Relaxed surfaces of Y2NiRh (Amm2)

Miller indices refer to the conventional cell with roughly a = 4.2 Å, b = 3.8 Å, c = 10.5 Å. A slab's termination, or an adsorbate's site, needn't be the most stable one. Unless it was free, the lattice is the bulk crystal's, which may come from another functional.

A (001) slab with H added as an adsorbate (HNi8Rh8Y16), relaxed in r2SCAN with the first 16 atoms held:
33
Lattice="0 8.0774 0 -7.7224 -4.0387 0 0 0 23.6007" pbc="T T F"
Y -5.792 0 6.417
Y -1.931 0 6.417
Y -5.792 4.039 6.417
Y -1.931 4.039 6.417
Rh -3.861 -2.019 7.206
Rh -3.861 2.019 7.206
Rh 0 2.019 7.206
Rh 0 6.058 7.206
Ni -3.861 0 8.712
Ni 0 0 8.712
Ni -3.861 4.039 8.712
Ni 0 4.039 8.712
Y -5.792 -2.019 9.403
Y -5.792 2.019 9.403
Y -1.931 2.019 9.403
Y -1.931 6.058 9.403
Y -3.848 0.005 11.707
Y -7.709 4.034 11.706
Y -3.875 4.034 11.706
Y -0.013 4.044 11.707
Rh -5.792 -2.027 12.382
Rh -1.915 2.022 12.433
Rh -1.946 6.06 12.433
Rh -5.792 2.073 12.507
Ni -5.792 0.01 13.918
Ni -1.916 0.002 13.958
Ni -1.945 4.04 13.958
Ni -5.792 4.013 14.119
Y -7.677 -2.026 14.658
Y -3.907 -2.026 14.658
Y -3.826 1.997 14.678
Y -0.035 6.036 14.678
H -5.792 4.714 15.515

A (001) slab with H added as an adsorbate (HNi8Rh8Y16), relaxed in r2SCAN with the first 16 atoms held:
33
Lattice="0 8.0774 0 -7.7224 -4.0387 0 0 0 23.6007" pbc="T T F"
Y -5.792 0 6.417
Y -1.931 0 6.417
Y -5.792 4.039 6.417
Y -1.931 4.039 6.417
Rh -3.861 -2.019 7.206
Rh -3.861 2.019 7.206
Rh 0 2.019 7.206
Rh 0 6.058 7.206
Ni -3.861 0 8.712
Ni 0 0 8.712
Ni -3.861 4.039 8.712
Ni 0 4.039 8.712
Y -5.792 -2.019 9.403
Y -5.792 2.019 9.403
Y -1.931 2.019 9.403
Y -1.931 6.058 9.403
Y -7.714 0 11.715
Y -3.852 0 11.702
Y -0.001 0 11.695
Y -3.867 4.039 11.704
Rh -5.787 -2.015 12.432
Rh -5.787 2.015 12.432
Rh -1.935 1.987 12.443
Rh -1.935 6.09 12.443
Ni -5.774 4.039 13.937
Ni -1.934 4.039 13.923
Ni -5.778 0 13.966
Ni -1.9 0 14.103
Y -3.863 2.022 14.659
Y -0.005 2.001 14.673
Y -3.863 6.055 14.659
Y -0.005 6.076 14.673
H -1.363 0 15.558

A (001) slab with H added as an adsorbate (HNi8Rh8Y16), relaxed in r2SCAN with the first 16 atoms held:
33
Lattice="0 8.0774 0 -7.7224 -4.0387 0 0 0 23.6007" pbc="T T F"
Y -3.861 -2.019 6.445
Y -3.861 2.019 6.445
Y 0 2.019 6.445
Y 0 6.058 6.445
Ni -5.792 0 7.152
Ni -1.931 0 7.152
Ni -5.792 4.039 7.152
Ni -1.931 4.039 7.152
Rh -5.792 -2.019 8.69
Rh -5.792 2.019 8.69
Rh -1.931 2.019 8.69
Rh -1.931 6.058 8.69
Y -3.861 0 9.403
Y 0 0 9.403
Y -3.861 4.039 9.403
Y 0 4.039 9.403
Y -5.768 -2.024 11.7
Y -5.822 2.017 11.717
Y -1.954 2.015 11.7
Y -1.901 6.056 11.717
Ni -3.851 0.01 12.404
Ni -3.872 4.049 12.404
Ni 0 4.078 12.403
Ni 0 8.053 12.401
Rh 0 2.042 13.824
Rh -3.842 -2.004 13.905
Rh -3.88 2.034 13.905
Rh 0 5.974 14.142
Y -5.783 0.004 14.701
Y -1.894 0.005 14.688
Y -5.828 4.044 14.688
Y -1.939 4.043 14.701
H 0 6.774 15.636

A (001) slab with CO added as an adsorbate (CNi8ORh8Y16), relaxed in r2SCAN with the first 16 atoms held:
34
Lattice="0 8.0774 0 -7.7224 -4.0387 0 0 0 23.6007" pbc="T T F"
Y -5.792 0 6.417
Y -1.931 0 6.417
Y -5.792 4.039 6.417
Y -1.931 4.039 6.417
Rh -3.861 -2.019 7.206
Rh -3.861 2.019 7.206
Rh 0 2.019 7.206
Rh 0 6.058 7.206
Ni -3.861 0 8.712
Ni 0 0 8.712
Ni -3.861 4.039 8.712
Ni 0 4.039 8.712
Y -5.792 -2.019 9.403
Y -5.792 2.019 9.403
Y -1.931 2.019 9.403
Y -1.931 6.058 9.403
Y -7.685 -0.035 11.729
Y -3.901 -0.011 11.702
Y -7.675 4.041 11.69
Y -3.9 4.052 11.752
Rh -1.94 2.045 12.34
Rh -1.881 5.968 12.267
Rh -5.767 2.017 12.497
Rh -5.81 -2.03 12.582
Ni -1.876 -0.108 13.691
Ni -1.952 4.072 13.909
Ni -5.852 -0.002 13.973
Ni -5.821 4.029 14.005
Y -0.036 6.052 14.675
Y -3.753 -1.888 14.773
Y -0.246 1.924 14.799
Y -3.769 2.007 14.79
C -2.215 0.042 15.444
O -2.007 1.168 16.139

A (001) slab with CO added as an adsorbate (CNi8ORh8Y16), relaxed in r2SCAN with the first 16 atoms held:
34
Lattice="0 8.0774 0 -7.7224 -4.0387 0 0 0 23.6007" pbc="T T F"
Y -5.792 0 6.417
Y -1.931 0 6.417
Y -5.792 4.039 6.417
Y -1.931 4.039 6.417
Rh -3.861 -2.019 7.206
Rh -3.861 2.019 7.206
Rh 0 2.019 7.206
Rh 0 6.058 7.206
Ni -3.861 0 8.712
Ni 0 0 8.712
Ni -3.861 4.039 8.712
Ni 0 4.039 8.712
Y -5.792 -2.019 9.403
Y -5.792 2.019 9.403
Y -1.931 2.019 9.403
Y -1.931 6.058 9.403
Y -3.849 0 11.703
Y -7.695 4.04 11.725
Y -3.892 4.04 11.725
Y -0.015 4.038 11.703
Rh -1.933 2.02 12.419
Rh -1.931 6.058 12.419
Rh -5.793 -2.039 12.465
Rh -5.794 2.039 12.464
Ni -5.793 0.001 13.939
Ni -1.921 0 13.941
Ni -1.944 4.039 13.942
Ni -5.794 4.04 14.187
Y -3.842 -1.979 14.665
Y -3.843 1.982 14.665
Y -0.023 2.059 14.666
Y -0.021 6.019 14.665
C -5.796 4.037 15.892
O -5.796 4.033 17.082
